Relaxed surfaces of SnNHO (C2/m)

Miller indices refer to the conventional cell with roughly a = 10.0 Å, b = 3.2 Å, c = 5.6 Å, beta = 100.7°. A slab's termination, or an adsorbate's site, needn't be the most stable one. Unless it was free, the lattice is the bulk crystal's, which may come from another functional.

A (100) slab (6 H, 6 N, 6 O and 6 Sn atoms), relaxed in r2SCAN+rVV10:
24
Lattice="3.2459 0 0 0 5.5831 0 0 0 28.4226" pbc="T T F"
H 0 3.748 7.151
O 1.623 0.916 8.195
N 0 3.72 8.167
Sn 0 0.005 9.2
Sn 1.623 2.775 9.225
O 1.623 4.653 10.231
N 0 1.853 10.267
H 0 1.811 11.295
H 1.623 4.596 12.14
O 0 1.742 13.182
N 1.623 4.555 13.168
Sn 1.623 0.824 14.211
Sn 0 3.615 14.211
O 0 5.488 15.241
N 1.623 2.676 15.255
H 1.623 2.634 16.283
H 0 5.419 17.128
O 1.623 2.577 18.191
N 0 5.378 18.156
Sn 0 1.642 19.222
Sn 1.623 4.455 19.198
O 1.623 0.731 20.228
N 0 3.51 20.256
H 0 3.482 21.271
